Relaxed structures: I-42d CuGaS2(110) on F-43m CdS(110)

2 cells of CuGaS2(110) on 3 of CdS(110), with [1-10] along [1-1-2]; the film is strained by −2.9% and −4.3% in the plane and +3.0% along its normal. The learned potential PET-MAD placed the film on the substrate, for up to three pairs of terminations. DFT then relaxed up to 6 Å on each side of the interface, with the rest of the substrate held and the rest of the film rigid, and the same atoms of each slab alone.

The interface (33 Cd, 24 Cu, 24 Ga and 81 S atoms), relaxed in r2SCAN+rVV10:
162
Lattice="4.1451 5.862 0 -8.2902 5.862 0 0 0 60.48" pbc="T T F"
S -2.065 1.59 7.834
S -6.21 7.452 7.834
S -2.065 7.452 7.834
Cd 0.007 0.443 8.483
Cd -4.138 6.305 8.483
Cd 0.007 6.305 8.483
Cd -2.067 2.965 9.931
Cd 2.078 2.965 9.931
Cd -2.067 8.827 9.931
S -4.14 4.418 10.1
S 0.005 4.418 10.1
S -4.14 10.28 10.1
S -2.069 1.511 12.071
S -6.214 7.373 12.071
S -2.069 7.373 12.071
Cd 0.003 0.048 12.166
Cd -4.142 5.91 12.166
Cd 0.003 5.91 12.166
Cd -2.072 2.931 14.176
Cd 2.072 2.931 14.176
S -4.145 4.396 14.176
S 0 4.397 14.176
Cd -2.072 8.793 14.176
S -4.145 10.258 14.176
Cd 0 0 16.248
S -2.073 1.466 16.248
Cd -4.145 5.862 16.248
Cd 0 5.862 16.248
S -6.218 7.327 16.248
S -2.073 7.328 16.248
Cd -2.072 2.931 18.321
Cd 2.072 2.931 18.321
S -4.145 4.396 18.321
S 0 4.397 18.321
Cd -2.072 8.793 18.321
S -4.145 10.258 18.321
Cd 0 0 20.393
S -2.073 1.466 20.393
Cd -4.145 5.862 20.393
Cd 0 5.862 20.393
S -6.218 7.327 20.393
S -2.073 7.328 20.393
Cd -2.072 2.931 22.466
Cd 2.072 2.931 22.466
S -4.145 4.396 22.466
S 0 4.397 22.466
Cd -2.072 8.793 22.466
S -4.145 10.258 22.466
S -6.209 7.247 24.407
Cd -0.023 0.024 24.512
Cd -0.002 5.928 24.502
S -2.062 1.528 24.599
Cd -4.131 5.791 24.573
S -2.104 7.331 24.574
Cd 1.84 3.01 26.332
S -4.244 10.097 26.416
S -4.115 4.276 26.658
S -0.084 4.625 26.694
Cd -2.114 8.79 26.665
Cd -1.941 2.912 26.757
Cd -4.385 6.213 28.215
S -6.532 7.322 28.209
Cd -4.046 11.379 28.53
S 2.28 7.129 28.721
Cd -0.106 5.978 28.885
S -2.326 7.466 28.909
S -1.548 4.552 30.64
Ga -1.565 2.322 30.827
S -3.394 10.491 30.813
S -5.41 7.612 31.049
Ga -3.249 8.276 30.964
S 0.431 7.631 31.203
Cu 0.215 5.41 31.611
Cu -5.699 5.489 31.558
S -0.35 1.71 32.734
Cu -2.153 5.27 32.749
Cu -4.285 11.186 32.799
Ga -6.478 8.276 32.898
S 1.813 4.677 32.95
S -2.443 7.528 32.979
S -4.344 4.67 33.066
Ga -0.35 8.294 33.171
Cu -1.203 2.387 34.754
S -1.334 4.641 34.846
S -3.432 10.528 34.838
Ga 0.801 5.334 34.882
Ga -5.442 5.396 34.911
S -5.544 7.628 34.882
Cu -3.398 8.28 34.897
S 0.801 7.58 34.961
S -0.309 1.727 36.809
S -4.464 4.641 36.805
S 1.753 4.642 36.805
Ga -2.329 5.343 36.808
S -2.381 7.589 36.809
Cu -6.453 8.257 36.807
Cu -0.235 8.257 36.807
Ga -4.401 11.205 36.808
Ga -1.293 2.413 38.739
S -1.344 4.66 38.738
Cu -5.413 5.328 38.737
Cu 0.805 5.328 38.737
S -5.501 7.573 38.741
S 0.717 7.573 38.741
Ga -3.365 8.275 38.739
S -3.416 10.522 38.738
S -0.319 1.711 40.668
S -4.454 4.658 40.672
S 1.764 4.658 40.672
Cu -2.307 5.326 40.67
S -2.392 7.573 40.668
Ga -6.474 8.274 40.671
Ga -0.256 8.274 40.671
Cu -4.38 11.188 40.67
Cu -1.268 2.397 42.6
S -1.356 4.642 42.604
Ga -5.438 5.344 42.602
Ga 0.78 5.344 42.602
S -5.489 7.591 42.601
S 0.729 7.591 42.601
Cu -3.34 8.259 42.6
S -3.428 10.505 42.604
S -0.309 1.727 44.535
S -4.464 4.641 44.531
S 1.753 4.642 44.531
Ga -2.329 5.343 44.534
S -2.381 7.589 44.535
Cu -6.453 8.257 44.533
Cu -0.235 8.257 44.533
Ga -4.401 11.205 44.534
Ga -1.293 2.413 46.466
S -1.344 4.66 46.464
Cu -5.413 5.328 46.463
Cu 0.805 5.328 46.463
S -5.501 7.573 46.467
S 0.717 7.573 46.467
Ga -3.365 8.275 46.466
S -3.416 10.522 46.464
S -0.32 1.735 48.43
S -4.482 4.674 48.396
S 1.736 4.674 48.396
Cu -2.334 5.343 48.367
S -2.393 7.597 48.43
Ga -6.466 8.295 48.379
Ga -0.248 8.295 48.379
Cu -4.407 11.204 48.367
S -1.416 4.577 50.298
Ga -5.524 5.339 50.328
Ga 0.694 5.339 50.328
S -5.422 7.595 50.263
S 0.796 7.595 50.263
S -3.488 10.44 50.298
Cu -1.12 2.268 50.564
Cu -3.193 8.13 50.564
Cu 1.458 2.6 51.687
Cu -0.615 8.462 51.687
Ga -2.656 5.753 51.754
Ga 3.561 5.753 51.754
S -4.563 4.742 52.284
S 1.654 4.742 52.284
S -0.329 1.819 52.661
S -2.401 7.681 52.661

The strained slab of I-42d CuGaS2(110) alone (24 Cu, 24 Ga and 48 S atoms), relaxed in r2SCAN+rVV10:
96
Lattice="4.1451 5.862 0 -8.2902 5.862 0 0 0 35.84" pbc="T T F"
S -1.36 4.746 6.884
S -3.433 10.609 6.884
S -5.598 7.659 7.255
S 0.62 7.659 7.255
Ga -1.612 2.809 7.781
Ga -3.684 8.671 7.781
Cu -5.791 5.518 7.851
Cu 0.427 5.518 7.851
Cu -2.166 5.208 8.966
Cu -4.239 11.07 8.967
Ga -6.556 8.259 9.215
Ga -0.339 8.258 9.215
S -0.382 1.633 9.252
S -4.386 4.657 9.287
S 1.831 4.657 9.287
S -2.455 7.495 9.252
S -1.364 4.66 11.12
S -3.436 10.522 11.12
Cu -1.303 2.409 11.179
Ga -5.437 5.359 11.175
Ga 0.781 5.359 11.175
S -5.522 7.602 11.154
S 0.695 7.602 11.154
Cu -3.375 8.27 11.179
S -0.317 1.722 13.09
S -4.473 4.636 13.086
S 1.745 4.636 13.086
Ga -2.337 5.338 13.089
S -2.389 7.584 13.09
Cu -6.461 8.252 13.088
Cu -0.243 8.252 13.088
Ga -4.409 11.2 13.089
Ga -1.301 2.408 15.021
S -1.352 4.655 15.019
Cu -5.421 5.322 15.018
Cu 0.797 5.323 15.018
S -5.509 7.568 15.022
S 0.709 7.568 15.022
Ga -3.373 8.27 15.021
S -3.424 10.517 15.019
S -0.327 1.705 16.949
S -2.4 7.567 16.949
S -4.462 4.653 16.953
S 1.756 4.653 16.953
Cu -2.316 5.321 16.951
Ga -6.482 8.269 16.952
Ga -0.264 8.269 16.952
Cu -4.388 11.183 16.951
Cu -1.276 2.392 18.881
S -1.364 4.637 18.885
Ga -5.446 5.339 18.884
Ga 0.771 5.339 18.884
S -5.497 7.586 18.882
S 0.721 7.586 18.882
Cu -3.348 8.254 18.881
S -3.437 10.499 18.885
S -0.317 1.722 20.817
S -4.473 4.636 20.812
S 1.745 4.636 20.812
Ga -2.337 5.338 20.816
S -2.389 7.584 20.817
Cu -6.461 8.252 20.815
Cu -0.243 8.252 20.815
Ga -4.409 11.2 20.816
Ga -1.301 2.408 22.747
S -1.352 4.655 22.745
Cu -5.421 5.322 22.744
Cu 0.797 5.323 22.744
S -5.509 7.568 22.748
S 0.709 7.568 22.748
Ga -3.373 8.27 22.747
S -3.424 10.517 22.745
Cu -2.342 5.337 24.648
Cu -4.415 11.199 24.648
S -0.328 1.73 24.712
S -4.49 4.669 24.678
S 1.727 4.669 24.678
S -2.401 7.592 24.712
Ga -6.474 8.289 24.66
Ga -0.257 8.289 24.66
S -5.43 7.59 26.544
S 0.788 7.59 26.544
S -1.424 4.572 26.579
Ga -5.532 5.334 26.61
Ga 0.685 5.334 26.61
S -3.496 10.434 26.579
Cu -1.128 2.263 26.845
Cu -3.201 8.125 26.845
Cu 1.45 2.595 27.968
Ga -2.664 5.748 28.035
Ga 3.553 5.748 28.035
Cu -0.623 8.457 27.968
S -4.571 4.737 28.565
S 1.646 4.737 28.565
S -0.337 1.814 28.942
S -2.409 7.676 28.942
